Relaxed structures: amorphous SiO2/HfO2 with an oxide layer of 75% Ac and 25% Be

Each slab has the added oxide between SiO2 below and HfO2 above. Learned potentials melted, quenched and relaxed it. DFT then relaxed only its middle, for up to 12 steps.

A slab (Ac6Be2Hf24O107Si24), relaxed in r2SCAN:
163
Lattice="10.5 0 0 0 10.5 0 0 0 29" pbc="T T F"
O 1.267 0.123 5.171
O 2.345 2.781 5.343
O 0.49 7.967 5.276
O 6.557 0.323 5.365
O 9.202 10.196 5.412
O 3.813 0.568 5.483
O 9.549 5.747 5.664
Si 0.176 9.542 5.743
Si 2.338 1.19 5.801
O 1.743 5.409 5.828
O 5.148 8.707 5.772
O 7.135 4.186 5.989
Si 5.132 10.328 6.028
O 4.388 4.452 6.056
Si 0.481 6.482 6.061
O 7.004 6.656 6.085
Si 2.765 4.144 6.198
Si 7.849 10.387 6.296
Si 8.097 5.47 6.365
Si 6.256 7.944 6.703
Si 5.749 4.013 6.88
O 7.51 8.94 6.967
O 1.971 1.234 7.384
O 5.652 2.505 7.434
O 0.181 9.492 7.357
O 7.8 0.941 7.558
O 0.517 6.892 7.635
O 5.297 0.058 7.654
O 2.685 3.723 7.769
O 8.501 5.274 7.94
O 5.387 7.601 8.034
Si 6.307 1.23 8.205
O 5.978 4.854 8.27
Si 0.326 8.301 8.426
Si 2.272 2.344 8.514
Si 7.376 5.064 9.09
O 1.643 8.646 9.307
O 9.578 8.139 9.429
O 3.417 1.699 9.473
O 1.139 2.917 9.575
Si 5.669 7.296 9.627
O 6.352 1.229 9.791
O 7.054 6.446 9.874
O 7.83 3.839 10.012
O 4.445 6.469 10.278
O 5.908 8.65 10.5
O 2.31 5.115 10.707
Si 1.776 8.96 10.881
Si 3.107 1.337 11.018
Si 1.5 3.726 10.98
Si 9.6 7.979 11.042
O 2.364 10.422 11.155
Si 6.14 1.24 11.375
Si 3.263 6.272 11.359
Si 7.98 3.251 11.546
O 9.87 6.468 11.486
O 2.611 7.775 11.57
O 0.312 8.949 11.59
O 4.537 1.047 11.747
O 2.406 2.59 11.741
O 8.335 8.662 11.687
O 8.95 2.031 11.768
Si 6.727 8.822 11.915
O 6.474 2.7 11.959
O 0.289 4.111 11.957
O 6.785 10.478 12.14
O 8.261 4.599 12.437
Si 9.78 5.235 12.561
O 3.624 5.886 12.853
O 6.336 7.909 13.126
Be 4.427 0.891 13.407
Ac 9.434 0.426 13.606
O 4.752 10.049 13.937
O 1.268 0.536 13.999
O 4.184 2.139 14.106
O 9.895 5.658 14.077
Si 3.657 5.425 14.44
O 5.165 4.788 14.521
Ac 2.551 9.101 14.673
O 7.229 1.326 14.83
O 2.36 4.513 14.762
Ac 7.246 6.154 14.764
O 8.234 9.187 15.022
Hf 5.692 2.832 15.219
Hf 6.298 9.927 15.221
O 0.421 8.169 15.294
O 3.433 6.736 15.423
Ac 1.952 2.191 15.634
O 7.529 3.729 15.558
O 9.618 1.442 16.01
Be 8.136 2.267 15.995
O 5.678 8.181 16.014
Ac 0.786 5.914 16.209
O 2.799 0.188 16.4
O 5.483 0.671 16.533
O 4.354 3.295 16.525
Hf 9.435 8.536 16.602
O 8.716 6.737 16.684
Hf 4.601 7.309 17.436
O 5.527 5.554 17.569
O 7.803 2.209 17.714
O 8.423 9.8 17.812
Hf 4.146 0.315 17.992
O 2.879 5.765 17.974
O 0.496 8.333 18.001
Hf 9.49 1.164 18.06
O 0.484 2.586 18.108
O 3.382 8.884 18.094
O 3.23 2.125 18.252
Hf 4.165 4.113 18.266
O 0.019 5.496 18.571
O 5.953 7.991 18.729
Ac 7.772 5.647 18.92
O 0.491 0.321 19.26
O 5.798 0.399 19.256
Hf 1.718 9.121 19.365
Hf 1.716 1.972 19.549
O 5.584 3.611 19.464
Hf 7.243 9.285 19.495
Hf 6.926 2.174 19.591
Hf 1.617 5.681 19.586
O 2.939 0.293 19.941
O 2.641 3.939 19.935
O 8.322 0.604 20.002
O 8.342 7.674 20.034
O 8.3 3.641 20.063
O 2.505 7.406 20.081
O 1.706 2.167 21.665
O 6.952 2.173 21.671
O 1.697 5.671 21.669
O 6.949 5.667 21.656
O 1.699 9.162 21.671
O 6.952 9.162 21.664
O 4.23 2.165 21.864
O 9.479 2.169 21.859
O 4.223 5.667 21.857
O 9.476 5.67 21.868
O 4.227 9.165 21.859
O 9.478 9.17 21.872
Hf 3.113 3.916 22.148
Hf 8.362 3.92 22.149
Hf 8.364 7.418 22.149
Hf 3.115 0.415 22.15
Hf 8.366 0.419 22.154
Hf 3.109 7.416 22.153
Hf 0.449 2.169 23.248
Hf 5.7 5.666 23.241
Hf 5.698 9.164 23.246
Hf 5.698 2.167 23.253
Hf 0.447 5.668 23.256
Hf 0.45 9.168 23.258
O 1.743 0.418 23.621
O 6.991 0.416 23.622
O 1.742 3.92 23.621
O 6.992 3.923 23.621
O 1.741 7.419 23.631
O 6.991 7.413 23.617
O 4.552 0.414 23.677
O 9.803 0.425 23.683
O 4.551 3.918 23.674
O 9.801 3.917 23.678
O 4.551 7.416 23.673
O 9.8 7.419 23.683

A slab (Ac6Be2Hf24O107Si24), relaxed in r2SCAN:
163
Lattice="10.5 0 0 0 10.5 0 0 0 30" pbc="T T F"
O 7.506 3.908 5.495
O 5.923 6.235 5.685
O 10.264 2.8 5.773
Si 8.931 3.667 6.282
O 4.933 3.802 6.329
Si 6.281 4.722 6.257
O 3.517 6.931 6.314
O 5.306 8.948 6.327
O 1.143 0.468 6.403
O 2.437 2.69 6.409
O 4.754 1.205 6.621
O 9.44 5.187 6.591
Si 5.055 7.336 6.551
Si 0.943 2.064 6.688
O 1.452 8.335 6.809
Si 3.985 2.627 6.958
O 1.377 5.684 7.134
Si 2.263 7.018 7.317
Si 4.836 10.209 7.286
Si 1.723 9.815 7.388
O 8.547 2.899 7.664
O 6.855 5.044 7.746
O 3.308 9.922 7.713
Si 10.419 5.594 7.813
O 5.298 7.05 8.138
O 0.447 2.175 8.258
O 3.798 2.827 8.562
O 10.167 6.987 8.589
O 5.816 10.239 8.591
Si 6.586 6.3 8.73
Si 9.658 3 8.843
O 7.691 7.498 8.795
O 1.031 9.946 8.81
O 2.628 7.058 8.898
O 10.247 4.505 8.995
Si 9.065 7.492 9.648
O 2.369 1.269 10.008
Si 3.592 2.305 10.007
Si 5.807 0.315 10.121
O 9.456 9.043 10.063
O 6.395 5.674 10.216
Si 0.543 9.407 10.227
O 4.995 1.653 10.322
O 9.168 2.497 10.259
O 7.352 0.665 10.414
Si 2.608 7.131 10.541
O 1.345 8.126 10.807
O 8.97 6.76 11.032
O 6.848 3.23 11.135
O 3.216 3.377 11.078
Si 7.918 2.018 11.188
O 2.272 5.684 11.201
O 0.607 0.005 11.417
O 3.89 7.573 11.434
O 5.26 9.991 11.431
Si 1.706 1.256 11.476
Si 6.396 4.745 11.578
O 0.873 2.456 12.067
Si 3.235 4.622 12.084
O 4.858 4.892 12.155
O 2.94 0.801 12.437
Ac 7.889 9.141 12.405
O 8.405 1.423 12.58
Ac 10.107 5.461 12.74
Si 4.362 0.084 12.798
O 7.376 5.073 12.803
Si 4.481 7.755 13.003
O 6.095 7.775 13.018
O 2.476 4.429 13.458
O 3.891 9.196 13.485
O 5.291 0.967 13.724
O 8.699 7.368 13.705
Ac 10.389 1.379 13.924
O 4.152 6.708 14.181
O 0.776 6.912 14.245
O 9.604 3.674 14.462
O 9.12 9.826 14.552
Ac 6.688 5.959 14.923
Hf 9.836 7.89 15.251
Ac 2.552 5.597 15.581
Be 8.179 9.934 15.806
O 2.601 1.508 15.859
O 8.898 6.234 15.924
Ac 5.217 1.819 16.03
Si 9.589 3.523 16.072
O 10.206 2.021 16.317
O 7.089 0.283 16.367
O 4.758 4.417 16.358
O 0.239 4.53 16.719
O 8.143 3.727 16.758
O 8.4 8.71 16.752
O 0.838 9.608 16.834
O 0.636 7.076 16.927
Be 9.926 5.975 17.014
Hf 1.322 1.076 17.167
Si 1.192 8.341 17.825
O 2.806 8.24 18.033
O 2.634 5.001 18.148
Hf 7.53 9.714 18.292
O 5.573 0.357 18.407
O 9.138 0.367 18.442
O 6.049 3.016 18.372
O 6.345 5.608 18.351
O 2.732 0.375 18.468
O 9.472 5.715 18.495
Hf 4.536 4.49 18.577
O 1.564 2.577 18.666
Hf 7.835 4.158 18.78
Hf 0.797 4.471 18.795
O 5.668 8.311 18.787
Hf 4.119 9.493 18.925
O 9.686 3.203 19.109
O 0.411 8.245 19.242
O 8.005 8.089 19.649
O 4.088 2.839 19.909
Hf 9.279 1.461 20.047
Hf 5.909 1.707 20
Hf 6.268 6.798 19.981
Hf 2.508 1.544 20.103
Hf 9.619 6.989 20.076
O 7.589 2.787 20.281
O 4.604 5.638 20.28
O 7.499 0.279 20.433
O 0.672 0.711 20.54
O 0.6 5.468 20.504
O 7.842 5.564 20.504
O 4.152 0.182 20.576
O 2.461 1.546 22.182
O 9.462 1.545 22.183
O 5.962 1.55 22.182
O 2.46 6.794 22.166
O 5.958 6.798 22.165
O 9.464 6.794 22.169
O 2.461 4.264 22.367
O 5.963 4.269 22.369
O 9.465 4.264 22.365
O 2.461 9.519 22.373
O 5.963 9.522 22.377
O 9.461 9.518 22.373
Hf 0.713 5.381 22.648
Hf 4.211 5.38 22.648
Hf 7.715 5.38 22.646
Hf 0.711 0.133 22.665
Hf 4.211 0.133 22.664
Hf 7.713 0.134 22.666
Hf 2.462 2.796 23.764
Hf 5.963 2.798 23.764
Hf 9.464 2.798 23.764
Hf 2.46 8.04 23.755
Hf 5.961 8.04 23.755
Hf 9.461 8.042 23.756
O 0.715 1.499 24.141
O 4.213 1.498 24.14
O 7.713 1.501 24.141
O 0.715 6.744 24.125
O 4.21 6.743 24.123
O 7.71 6.746 24.119
O 0.712 3.943 24.183
O 4.211 3.941 24.18
O 7.715 3.943 24.179
O 0.709 9.186 24.186
O 4.21 9.184 24.184
O 7.712 9.186 24.188

A slab (Ac6Be2Hf24O107Si24), relaxed in r2SCAN:
163
Lattice="10.5 0 0 0 10.5 0 0 0 29" pbc="T T F"
O 0.204 5.249 5.086
O 2.096 7.242 5.219
O 9.776 2.42 5.341
O 10 7.893 5.441
O 7.37 8.236 5.424
O 7.091 1.838 5.486
O 8.949 10.359 5.55
O 4.869 7.239 5.555
Si 0.604 6.722 5.706
Si 10.411 3.842 5.923
Si 8.625 1.405 5.972
Si 8.78 8.806 6.023
O 4.255 3.054 6.091
Si 3.409 7.758 6.064
O 3.461 9.398 6.088
Si 6.324 7.329 6.277
Si 5.748 2.313 6.374
O 1.421 3.504 6.506
O 7.015 5.874 6.466
O 9.135 4.276 6.835
O 5.224 0.851 6.895
Si 2.862 2.906 7.012
Si 3.783 0.12 7.119
O 2.651 1.291 7.082
O 6.499 3.457 7.246
Si 7.624 4.631 7.29
O 0.657 6.54 7.324
O 3.221 7.095 7.542
O 8.755 1.414 7.616
O 6.136 8.044 7.74
O 8.639 8.682 7.671
Si 1.826 6.92 8.365
O 3.176 3.6 8.471
Si 7.291 8.768 8.63
O 3.758 9.966 8.58
O 7.843 4.937 8.854
O 7.026 10.352 8.878
Si 8.248 0.937 9.079
O 1.652 8.358 9.127
O 1.924 5.75 9.449
O 7.698 2.317 9.75
Si 2.482 4.281 9.779
Si 2.765 9.421 9.754
O 9.368 0.311 9.996
O 7.577 7.981 10.013
Si 7.781 3.885 10.066
O 1.2 3.488 10.436
O 2.066 0.095 10.559
O 6.41 4.186 10.835
O 3.684 4.458 10.838
O 3.531 8.526 10.923
O 9.083 4.194 11.015
Si 0.041 3.717 11.569
Si 5.002 4.014 11.622
Si 7.861 8.187 11.584
Ac 0.153 10.268 11.801
O 7.223 9.622 12.043
O 9.362 8.122 12.158
O 4.931 2.57 12.28
O 10.257 2.364 12.421
O 7.153 6.921 12.387
Si 3.799 8.676 12.501
O 0.574 4.868 12.611
O 4.755 9.967 12.785
O 5.391 5.01 12.858
O 4.569 7.371 13.015
Si 5.869 6.496 13.308
Si 6.313 9.924 13.378
O 2.498 8.792 13.52
Ac 7.148 3.099 13.734
Be 0.118 2.085 13.94
Si 1.36 4.731 14.049
O 0.661 0.645 14.148
O 6.505 0.849 14.056
O 2.917 4.886 14.056
Ac 3.797 1.708 14.234
O 6.636 8.762 14.427
Ac 8.924 7.057 14.51
O 1.05 3.2 14.631
O 6.326 6.247 14.822
O 8.482 4.71 14.965
O 9.372 2.119 15.136
O 5.316 3.196 15.176
O 0.489 5.562 15.167
Si 2.783 8.946 15.194
O 3.833 10.136 15.374
O 9.053 9.26 15.538
Hf 10.158 0.262 15.845
O 1.336 9.359 15.95
Hf 9.931 3.893 15.955
Ac 4.274 5.367 15.96
O 3.205 7.663 16.062
Ac 6.92 9.235 16.83
O 8.487 0.784 17.418
O 8.666 6.938 17.403
O 3.275 3.598 17.649
O 8.492 3.914 17.613
O 0.528 0.507 17.736
O 5.79 0.722 17.742
O 0.517 3.559 17.68
O 5.856 7.048 17.675
O 3.016 0.495 17.916
O 5.962 4 17.854
Hf 1.828 9.232 17.983
Hf 7.126 2.216 18.12
Hf 7.29 5.617 18.161
O 1.077 7.301 18.15
Hf 2.019 2.188 18.309
Be 1.835 6.141 18.898
O 3.37 5.876 19.04
O 3.447 8.897 19.088
O 8.701 9.097 19.065
Hf 9.77 7.387 19.158
Hf 4.556 0.379 19.285
Hf 9.622 0.368 19.269
Hf 4.476 3.921 19.289
Hf 9.828 3.858 19.34
Hf 4.77 7.418 19.348
O 8.558 2.174 19.573
O 8.656 5.643 19.619
O 0.652 9.31 19.702
O 0.618 2.166 19.816
O 3.383 2.2 19.771
O 5.883 2.204 19.766
O 0.725 5.488 19.767
O 5.913 5.636 19.816
O 5.833 9.19 19.754
O 4.718 0.404 21.431
O 9.969 0.405 21.43
O 4.718 3.904 21.433
O 9.969 3.903 21.427
O 4.718 7.403 21.429
O 9.967 7.41 21.429
O 1.997 0.408 21.624
O 7.247 0.402 21.63
O 1.997 3.907 21.626
O 7.245 3.901 21.626
O 1.996 7.409 21.621
O 7.246 7.405 21.628
Hf 0.883 2.157 21.912
Hf 6.131 2.151 21.916
Hf 0.882 5.659 21.91
Hf 6.132 5.653 21.915
Hf 0.879 9.159 21.91
Hf 6.132 9.154 21.915
Hf 3.466 0.405 23.016
Hf 8.719 0.403 23.018
Hf 3.468 3.906 23.017
Hf 8.719 3.902 23.013
Hf 3.466 7.407 23.013
Hf 8.719 7.406 23.015
O 2.321 2.158 23.441
O 4.763 2.154 23.389
O 7.572 2.154 23.443
O 10.014 2.157 23.386
O 2.322 5.659 23.436
O 4.764 5.658 23.389
O 7.574 5.653 23.438
O 10.015 5.658 23.383
O 2.315 9.158 23.44
O 4.757 9.154 23.383
O 7.567 9.154 23.448
O 10.01 9.159 23.385

A slab (Ac6Be2Hf24O107Si24), relaxed in r2SCAN:
163
Lattice="10.5 0 0 0 10.5 0 0 0 29" pbc="T T F"
O 5.003 0.852 5.149
O 7.592 0.254 5.158
O 8.409 8.034 5.164
O 2.281 0.068 5.435
O 10.147 10.115 5.384
O 7.334 5.437 5.536
O 4.732 4.597 5.598
O 6.743 2.852 5.704
Si 8.635 9.6 5.686
Si 6.46 1.243 5.819
Si 3.574 0.929 5.947
O 3.147 2.494 5.902
O 2.041 4.934 5.872
O 9.927 5.965 5.969
Si 8.407 6.592 5.994
Si 6.264 4.363 6.154
Si 3.355 4.049 6.287
Si 0.918 10.482 6.333
Si 0.693 5.272 6.74
O 0.814 1.424 7.055
O 8.428 9.501 7.295
O 3.861 0.274 7.423
O 6.341 0.931 7.411
O 0.218 3.897 7.404
O 7.872 6.981 7.486
O 0.94 9.397 7.537
O 5.873 8.886 7.602
O 6.105 4.55 7.785
O 3.555 4.084 7.912
O 1.153 6.205 7.967
Si 7.405 8.448 7.991
Si 0.314 2.493 8.146
Si 5.293 10.36 8.063
O 9.287 2.164 8.539
Si 4.897 4.13 8.826
Si 0.398 9.444 9.109
O 1.315 2.534 9.405
Si 0.97 6.582 9.548
O 0.081 7.931 9.514
O 5.242 2.737 9.573
O 7.388 8.356 9.603
O 9.591 10.349 9.558
O 5.205 10.421 9.642
O 4.835 5.341 9.844
Si 9.064 1.357 9.933
O 1.617 9.928 10.063
O 0.093 5.501 10.374
O 7.576 1.727 10.466
O 2.351 6.805 10.464
Si 6.171 2.466 10.886
Si 1.1 2.377 11.006
O 10.061 1.82 11.154
Si 7.196 8.007 11.182
Si 5.178 10.329 11.23
Si 5.409 5.349 11.347
O 6.342 6.64 11.481
O 2.219 1.395 11.606
O 6.221 3.93 11.62
O 3.691 9.755 11.644
Si 2.097 10.284 11.563
O 5.453 1.322 11.81
O 1.27 3.728 11.816
O 6.219 9.238 11.783
Si 0.279 5.022 11.931
Si 2.772 6.516 12.045
O 8.548 8.023 11.965
O 4.02 5.446 12.196
O 9.474 4.742 12.743
O 1.325 6.062 12.708
O 1.316 9.742 12.838
O 3.221 7.662 13.076
Be 3.867 9.02 13.152
Ac 9.381 9.31 13.72
O 4.282 10.045 14.127
O 8.438 0.838 14.246
Ac 8.914 3.258 14.515
O 6.525 2.872 14.649
O 0.839 2.104 14.934
Ac 6.243 0.542 15.146
O 2.913 4.729 15.18
O 7.319 5.74 15.421
Ac 1.682 6.748 15.374
O 7.613 8.498 15.377
Ac 2.168 10.461 15.398
Ac 5.286 4.42 15.791
O 0.073 8.69 15.799
Hf 1.885 3.289 16.033
O 0.133 4.764 16.025
O 3.514 1.917 16.099
Si 7.317 7.148 16.183
O 3.263 8.372 16.169
O 6.007 7.295 17.192
O 5.973 2.765 17.435
O 8.446 6.906 17.47
O 0.48 0.045 17.636
O 5.605 10.336 17.571
O 0.723 2.944 17.706
O 8.619 3.315 17.711
O 0.513 6.854 17.676
Hf 9.85 8.734 17.734
O 8.446 10.392 17.802
O 3.366 3.664 17.948
Hf 9.781 5.116 17.852
Hf 4.284 8.528 17.869
O 3.139 10.371 17.863
O 3.43 6.523 18.024
Hf 4.382 1.595 18.066
Hf 9.705 1.563 18.273
Be 4.066 5.135 18.686
O 5.697 5.077 18.943
Hf 6.975 3.314 19.131
Hf 6.99 6.871 19.212
Hf 6.934 10.265 19.234
Hf 1.817 6.82 19.284
O 0.585 8.646 19.348
Hf 1.728 10.346 19.317
Hf 1.849 3.337 19.364
O 0.584 5.006 19.354
O 5.785 8.517 19.449
O 5.815 1.541 19.571
O 8.266 5.151 19.585
O 8.33 8.496 19.618
O 3.094 1.629 19.712
O 8.312 1.623 19.74
O 3.07 8.551 19.668
O 0.541 1.546 19.755
O 3.044 5.07 19.889
O 1.918 3.325 21.397
O 7.166 3.328 21.408
O 1.915 6.829 21.401
O 7.162 6.83 21.414
O 1.913 10.32 21.397
O 7.161 10.323 21.41
O 4.447 3.324 21.598
O 9.694 3.326 21.602
O 4.445 6.824 21.595
O 9.691 6.826 21.602
O 4.442 10.322 21.603
O 9.69 10.321 21.606
Hf 3.333 1.572 21.88
Hf 8.581 1.573 21.892
Hf 3.331 5.073 21.88
Hf 8.579 5.074 21.895
Hf 3.328 8.572 21.883
Hf 8.575 8.574 21.896
Hf 0.671 3.322 22.985
Hf 5.916 3.322 22.992
Hf 0.666 6.822 22.988
Hf 5.91 6.823 22.995
Hf 0.669 10.32 22.987
Hf 5.915 10.322 22.995
O 1.964 1.57 23.351
O 4.769 1.574 23.414
O 7.211 1.575 23.363
O 10.024 1.574 23.414
O 1.964 5.069 23.354
O 4.768 5.076 23.412
O 7.211 5.071 23.369
O 10.023 5.076 23.416
O 1.964 8.575 23.361
O 4.768 8.57 23.414
O 7.211 8.578 23.375
O 10.022 8.57 23.419

A slab (Ac6Be2Hf24O107Si24), relaxed in r2SCAN:
163
Lattice="10.5 0 0 0 10.5 0 0 0 29" pbc="T T F"
O 1.678 7.81 5.001
O 2.26 10.498 5.234
O 1.025 2.388 5.444
O 1.518 5.007 5.499
O 9.948 6.637 5.466
O 4.038 8.484 5.653
O 7.526 5.428 5.772
Si 1.042 6.544 5.783
Si 2.509 8.99 5.759
Si 2.102 1.363 6.109
O 3.497 2.172 6.099
O 5.216 6.1 6.134
O 5.747 3.474 6.174
Si 0.705 3.779 6.219
O 9.637 4.157 6.192
O 5.687 0.768 6.259
Si 9.001 5.64 6.321
Si 6.244 4.941 6.62
Si 4.978 2.168 6.713
Si 4.938 7.596 6.662
O 6.199 8.6 6.934
O 2.074 9.091 7.312
O 1.365 6.654 7.382
Si 6.011 10.142 7.4
O 1.629 1.094 7.658
O 0.963 3.523 7.821
O 8.922 6.267 7.813
O 4.189 7.248 8.03
O 7.383 0.137 8.068
O 9.574 1.588 8.117
O 6.573 4.87 8.227
Si 1.471 7.997 8.307
O 4.911 2.234 8.357
O 4.709 10.22 8.426
Si 0.591 2.062 8.461
O 10.448 8.305 8.734
Si 8.236 1.189 8.936
O 7.294 2.485 9.018
Si 9.538 6.985 9.12
Si 4.475 1.041 9.361
Si 6.73 3.891 9.491
Si 3.856 7.196 9.623
O 2.352 7.819 9.65
O 10.269 5.732 9.95
O 3.004 1.34 9.989
O 0.62 2.044 10.067
O 3.764 5.662 10.159
O 8.521 7.622 10.199
O 7.869 4.659 10.284
O 8.739 0.967 10.468
O 5.479 3.745 10.531
O 4.905 7.91 10.631
O 5.119 0.872 10.889
Si 9.295 4.897 10.95
Si 9.975 1.816 11.201
Si 4.595 4.873 11.303
Si 3.489 0.918 11.512
O 9.638 3.43 11.568
Si 8.573 7.525 11.84
O 5.684 5.839 12.036
O 3.067 9.984 11.962
O 8.847 5.912 12.15
Si 5.507 7.467 12.12
O 7.064 8.008 12.216
O 10.428 1.025 12.489
O 3.674 4.389 12.505
O 9.598 8.303 12.742
O 3.374 1.938 12.762
Ac 6.128 10.368 13.332
O 7.836 1.485 13.424
O 4.802 8.103 13.372
Ac 1.258 9.392 13.406
Si 2.977 3.332 13.537
O 1.396 3.641 13.543
Ac 7.823 3.927 13.743
Be 9.364 1.1 13.811
O 9.811 5.064 14.556
O 9.738 2.504 14.662
Si 0.256 3.799 14.738
O 9.748 10.351 14.745
O 3.501 3.441 15.075
O 2.031 0.192 15.184
O 5.048 0.748 15.221
O 1.308 7.494 15.292
O 6.95 9.083 15.256
O 6.489 3.475 15.521
Ac 9.276 8.05 15.581
O 4.517 6.148 15.705
O 0.988 3.541 16.139
O 7.409 6.522 16.201
Hf 5.786 7.774 16.156
Hf 3.587 0.13 16.39
Hf 4.992 4.291 16.434
O 3.825 8.53 16.402
Be 2.469 3.345 16.479
Hf 2.655 6.874 16.513
Ac 0.202 1.108 16.666
Ac 6.993 1.234 16.866
O 2.765 1.924 17.228
O 2.922 4.659 17.371
O 9.153 9.823 17.438
O 5.16 0.028 17.838
O 5.524 2.887 17.898
O 9.056 4.886 17.857
O 5.68 5.406 18.027
O 2.172 10.118 18.013
O 6.354 8.046 18.069
Hf 7.626 6.17 18.247
O 1.757 7.159 18.272
O 8.801 2.118 18.36
O 8.868 7.529 19.015
O 0.895 2.738 19.124
Hf 2.42 1.377 19.212
Hf 9.378 3.705 19.358
Hf 2.157 4.479 19.355
Hf 5.448 9.32 19.381
Hf 9.079 9.413 19.368
Hf 5.383 4.04 19.504
O 4.003 7.996 19.522
Hf 2.227 8.702 19.468
O 3.582 2.874 19.645
O 7.384 4.795 19.904
O 0.443 10.165 19.927
O 7.309 10.21 19.903
O 0.38 5.112 19.997
O 3.862 5.295 20.027
O 3.701 10.482 20.044
O 2.099 3.863 21.614
O 5.602 3.863 21.616
O 9.102 3.865 21.618
O 2.101 9.113 21.603
O 5.598 9.116 21.604
O 9.102 9.118 21.602
O 2.1 1.139 21.798
O 5.601 1.14 21.802
O 9.101 1.144 21.799
O 2.101 6.387 21.809
O 5.602 6.388 21.807
O 9.101 6.39 21.798
Hf 0.35 0.025 22.085
Hf 3.849 0.023 22.084
Hf 7.351 0.026 22.084
Hf 0.35 5.273 22.098
Hf 3.851 5.273 22.099
Hf 7.352 5.272 22.1
Hf 2.101 2.605 23.194
Hf 5.601 2.605 23.196
Hf 9.101 2.606 23.198
Hf 2.101 7.862 23.19
Hf 5.602 7.862 23.19
Hf 9.102 7.86 23.185
O 0.351 1.456 23.616
O 3.849 1.457 23.614
O 7.351 1.456 23.618
O 0.352 3.899 23.57
O 3.849 3.899 23.569
O 7.35 3.898 23.572
O 0.346 6.711 23.62
O 3.851 6.712 23.623
O 7.355 6.713 23.62
O 0.35 9.151 23.556
O 3.849 9.152 23.557
O 7.347 9.152 23.553

A slab (Ac6Be2Hf24O107Si24), relaxed in r2SCAN:
163
Lattice="10.5 0 0 0 10.5 0 0 0 29" pbc="T T F"
O 5.72 2.302 5.148
O 0.426 2.668 5.083
O 3.056 2.138 5.205
O 8.345 2.953 5.235
O 6.562 4.777 5.714
Si 6.883 3.196 5.843
Si 9.728 3.36 5.943
Si 4.426 1.811 5.996
Si 1.737 2.535 6.039
O 4.343 6.039 6.038
O 10.031 4.957 6.069
O 3.531 8.483 6.116
O 1.696 6.511 6.217
O 4.562 0.267 6.372
Si 3.181 6.99 6.618
O 1.871 3.975 6.807
Si 5.746 5.693 6.763
Si 0.891 5.282 6.909
O 1.403 1.349 7.115
Si 4.098 9.515 7.239
O 6.633 6.939 7.25
O 4.299 2.592 7.419
O 6.863 2.815 7.438
O 9.836 2.84 7.498
O 9.449 0.381 7.973
Si 0.095 1.511 8.07
O 5.412 4.876 8.124
O 5.341 8.984 8.128
Si 5.512 3.273 8.238
O 3.284 7.019 8.253
O 7.892 8.933 8.3
O 0.522 5.616 8.447
O 2.936 9.624 8.391
Si 6.588 8.017 8.455
O 10.429 8.262 8.485
Si 9.331 9.462 8.763
Si 0.126 6.891 9.355
O 0.435 1.935 9.553
Be 2.76 7.488 9.556
O 5.415 2.808 9.787
O 6.654 7.225 9.873
Si 3.33 10.069 9.91
O 4.779 0.249 10.014
O 9.278 6.65 10.207
O 9.544 9.777 10.34
O 1.407 7.004 10.393
O 2.325 0.592 10.6
O 3.114 8.631 10.637
Si 5.314 1.555 10.847
Si 1.267 1.764 10.905
Si 7.812 6.718 10.904
O 6.905 1.151 11.121
O 7.574 5.166 11.384
O 1.788 3.146 11.454
Be 1.88 8.102 11.617
Si 10.134 10.085 11.823
O 0.251 1.074 11.966
O 4.552 1.745 12.226
O 7.781 7.721 12.154
O 0.656 8.921 12.285
Si 7.632 1.273 12.537
O 8.676 10.425 12.617
O 2.829 7.216 12.688
O 8.109 2.819 12.761
Si 7.547 4.368 12.777
Ac 1.73 4.936 12.834
O 5.036 9.012 13.117
O 5.983 4.303 13.259
Hf 7.083 9.1 13.394
Si 3.97 7.88 13.643
O 6.748 0.752 13.788
O 8.405 5.146 13.891
O 5.062 6.718 14.114
Ac 4.018 0.626 14.438
Si 5.216 5.12 14.424
O 3.634 4.688 14.512
O 0.35 5.875 14.553
O 0.129 0.176 14.698
O 1.943 2.891 14.937
O 3.198 8.593 14.865
O 7.555 8.39 15.029
Si 9.535 5.098 15.107
O 9.709 3.5 15.401
Ac 0.799 8.608 15.536
Si 3.203 3.571 15.709
Hf 0.379 1.71 15.817
O 4.481 2.609 15.819
O 5.977 4.957 15.805
Ac 7.106 2.484 16.023
O 5.783 0.215 16.213
O 2.13 0.468 16.351
O 8.95 5.954 16.371
O 8.956 1.098 16.6
Ac 6.19 7.244 16.646
O 2.903 4.292 17.11
O 1.136 7.297 17.733
O 0.534 1.808 17.911
O 4.506 8.725 17.921
O 7.859 3.904 17.979
O 7.672 9.403 18.141
O 0.353 9.72 18.104
Hf 5.699 10.378 18.1
O 0.379 4.591 18.226
Hf 9.043 5.489 18.349
Hf 9.189 0.383 18.42
Hf 2.139 0.466 18.387
O 4.094 0.969 18.442
Hf 2.13 5.723 18.463
O 6.866 1.5 18.686
O 4.129 6.221 18.688
O 7.255 6.638 18.676
Ac 4.164 3.219 19.279
Hf 0.525 3.061 19.65
O 9.538 7.044 19.614
Hf 0.623 8.271 19.602
Hf 3.977 7.964 19.704
O 2.099 1.831 19.834
O 9.342 1.781 19.842
Hf 7.658 3.028 19.771
Hf 7.764 8.205 19.775
O 2.425 9.502 19.907
O 2.165 4.395 20.098
O 2.151 7.022 20.07
O 5.845 9.132 20.129
O 9.257 4.336 20.195
O 9.352 9.529 20.189
O 6.057 4.149 20.258
O 0.601 3.077 21.847
O 4.104 3.077 21.843
O 7.611 3.075 21.847
O 0.601 8.329 21.836
O 4.102 8.329 21.837
O 7.606 8.324 21.838
O 0.601 0.355 22.03
O 4.105 0.355 22.032
O 7.604 0.352 22.028
O 0.599 5.603 22.038
O 4.101 5.602 22.04
O 7.604 5.601 22.039
Hf 2.349 4.488 22.329
Hf 5.852 4.49 22.33
Hf 9.351 4.484 22.333
Hf 2.351 9.741 22.317
Hf 5.853 9.738 22.32
Hf 9.352 9.735 22.316
Hf 0.601 1.82 23.426
Hf 4.104 1.824 23.425
Hf 7.605 1.817 23.426
Hf 0.6 7.076 23.422
Hf 4.099 7.077 23.423
Hf 7.602 7.074 23.425
O 2.352 0.674 23.845
O 5.856 0.673 23.848
O 9.35 0.669 23.846
O 2.353 3.115 23.8
O 5.851 3.116 23.8
O 9.353 3.112 23.808
O 2.348 8.368 23.789
O 5.848 8.37 23.795
O 9.352 8.367 23.794
O 2.349 5.927 23.853
O 5.851 5.929 23.852
O 9.349 5.925 23.856
